Relaxed crystal structures

CaMgSi (Pnma), relaxed in LAK:
{"group": "Pnma", "cell": {"a": 7.446, "b": 4.418, "c": 8.227}, "sites": [["Ca", "4c", 0.0183, 0.25, 0.1824], ["Mg", "4c", 0.1434, 0.25, 0.5642], ["Si", "4c", 0.2713, 0.25, 0.8865]]}

Ca2Si (Pnma), relaxed in LAK:
{"group": "Pnma", "cell": {"a": 7.61, "b": 4.807, "c": 8.983}, "sites": [["Ca", "4c", 0.02, 0.25, 0.1789], ["Ca", "4c", 0.1535, 0.25, 0.5745], ["Si", "4c", 0.2534, 0.25, 0.8954]]}

NaAlSi (Pnma), relaxed in LAK:
{"group": "Pnma", "cell": {"a": 7.359, "b": 4.232, "c": 7.435}, "sites": [["Na", "4c", 0.0088, 0.25, 0.1693], ["Al", "4c", 0.1501, 0.25, 0.5775], ["Si", "4c", 0.3007, 0.25, 0.8921]]}

CaZnSi (Pnma), relaxed in LAK:
{"group": "Pnma", "cell": {"a": 7.34, "b": 4.323, "c": 7.577}, "sites": [["Ca", "4c", 0.0042, 0.25, 0.2027], ["Zn", "4c", 0.1724, 0.25, 0.577], ["Si", "4c", 0.2847, 0.25, 0.9035]]}

LiAlSi (Pnma), relaxed in LAK:
{"group": "Pnma", "cell": {"a": 6.866, "b": 4.054, "c": 7.391}, "sites": [["Li", "4c", 0.027, 0.25, 0.163], ["Al", "4c", 0.146, 0.25, 0.5682], ["Si", "4c", 0.2763, 0.25, 0.8858]]}

Mg2Si (Pnma), relaxed in LAK:
{"group": "Pnma", "cell": {"a": 6.946, "b": 4.174, "c": 7.956}, "sites": [["Mg", "4c", 0.0322, 0.25, 0.1655], ["Mg", "4c", 0.1405, 0.25, 0.5605], ["Si", "4c", 0.2533, 0.25, 0.8752]]}

KAlSi (Pnma), relaxed in LAK:
{"group": "Pnma", "cell": {"a": 8.122, "b": 4.495, "c": 7.322}, "sites": [["K", "4c", -0.0003, 0.25, 0.1491], ["Al", "4c", 0.1494, 0.25, 0.5834], ["Si", "4c", 0.3284, 0.25, 0.8928]]}
